Relaxed structures: TiNb4

In TiNb4, a fraction x of the Ti atoms was replaced by Hf. Every composition used one cell of 10 atoms with 2 of these sites, and the atoms and the lattice relaxed.

TiNb4 (Fmmm), relaxed in r2SCAN (our DFT code):
{"group": "Fmmm", "cell": {"a": 3.301, "b": 4.566, "c": 23.624}, "sites": [["Nb", "8i", 0, 0, 0.1993], ["Nb", "8i", 0, 0, 0.4018], ["Ti", "4a", 0, 0, 0]]}

TiNb4 (Fmmm), relaxed in SOGGA (VASP):
{"group": "Fmmm", "cell": {"a": 3.245, "b": 4.542, "c": 23.221}, "sites": [["Nb", "8i", 0, 0, 0.1993], ["Nb", "8i", 0, 0, 0.4015], ["Ti", "4a", 0, 0, 0]]}

TiNb4 (Fmmm), relaxed in LDA (VASP):
{"group": "Fmmm", "cell": {"a": 3.225, "b": 4.507, "c": 23.152}, "sites": [["Nb", "8i", 0, 0, 0.1989], ["Nb", "8i", 0, 0, 0.4023], ["Ti", "4a", 0, 0, 0]]}

TiNb4 (Fmmm), relaxed in r2SCAN+SOC (our DFT code):
{"group": "Fmmm", "cell": {"a": 3.301, "b": 4.568, "c": 23.619}, "sites": [["Nb", "8i", 0, 0, 0.1993], ["Nb", "8i", 0, 0, 0.4018], ["Ti", "4a", 0, 0, 0]]}

TiNb4 (Fmmm), relaxed in HSE06 (our DFT code):
{"group": "Fmmm", "cell": {"a": 3.31, "b": 4.505, "c": 23.675}, "sites": [["Nb", "8i", 0, 0, 0.1994], ["Nb", "8i", 0, 0, 0.4022], ["Ti", "4a", 0, 0, 0]]}

HfTiNb8 (Cmmm), relaxed in SOGGA (VASP):
{"group": "Cmmm", "cell": {"a": 4.631, "b": 23.283, "c": 3.258}, "sites": [["Hf", "2a", 0, 0, 0], ["Nb", "4i", 0, 0.2004, 0], ["Nb", "4i", 0, 0.399, 0], ["Nb", "4j", 0, 0.1035, 0.5], ["Nb", "4j", 0, 0.2995, 0.5], ["Ti", "2c", 0, 0.5, 0.5]]}

HfTiNb8 (Cmmm), relaxed in LDA (VASP):
{"group": "Cmmm", "cell": {"a": 4.584, "b": 23.258, "c": 3.239}, "sites": [["Hf", "2a", 0, 0, 0], ["Nb", "4i", 0, 0.2002, 0], ["Nb", "4i", 0, 0.3997, 0], ["Nb", "4j", 0, 0.1029, 0.5], ["Nb", "4j", 0, 0.2997, 0.5], ["Ti", "2c", 0, 0.5, 0.5]]}

HfTiNb8 (Cmmm), relaxed in r2SCAN+SOC (our DFT code):
{"group": "Cmmm", "cell": {"a": 4.687, "b": 23.569, "c": 3.308}, "sites": [["Hf", "2a", 0, 0, 0], ["Nb", "4i", 0, 0.2004, 0], ["Nb", "4i", 0, 0.399, 0], ["Nb", "4j", 0, 0.1036, 0.5], ["Nb", "4j", 0, 0.2996, 0.5], ["Ti", "2c", 0, 0.5, 0.5]]}

HfTiNb8 (Cmmm), relaxed in HSE06 (our DFT code):
{"group": "Cmmm", "cell": {"a": 4.779, "b": 23.034, "c": 3.308}, "sites": [["Hf", "2a", 0, 0, 0], ["Nb", "4i", 0, 0.2, 0], ["Nb", "4i", 0, 0.3968, 0], ["Nb", "4j", 0, 0.106, 0.5], ["Nb", "4j", 0, 0.3, 0.5], ["Ti", "2c", 0, 0.5, 0.5]]}

HfNb4 (Fmmm), relaxed in r2SCAN (our DFT code):
{"group": "Fmmm", "cell": {"a": 3.343, "b": 4.876, "c": 23.068}, "sites": [["Hf", "4a", 0, 0, 0], ["Nb", "8i", 0, 0, 0.2008], ["Nb", "8i", 0, 0, 0.3934]]}

HfNb4 (Fmmm), relaxed in PBEsol (our DFT code):
{"group": "Fmmm", "cell": {"a": 3.299, "b": 4.792, "c": 23.035}, "sites": [["Hf", "4a", 0, 0, 0], ["Nb", "8i", 0, 0, 0.2009], ["Nb", "8i", 0, 0, 0.394]]}

HfNb4 (Fmmm), relaxed in SOGGA (VASP):
{"group": "Fmmm", "cell": {"a": 3.288, "b": 4.755, "c": 23.071}, "sites": [["Hf", "4a", 0, 0, 0], ["Nb", "8i", 0, 0, 0.2009], ["Nb", "8i", 0, 0, 0.3942]]}

HfNb4 (Fmmm), relaxed in HSE06 (our DFT code):
{"group": "Fmmm", "cell": {"a": 3.343, "b": 4.907, "c": 22.849}, "sites": [["Hf", "4a", 0, 0, 0], ["Nb", "8i", 0, 0, 0.2007], ["Nb", "8i", 0, 0, 0.3921]]}
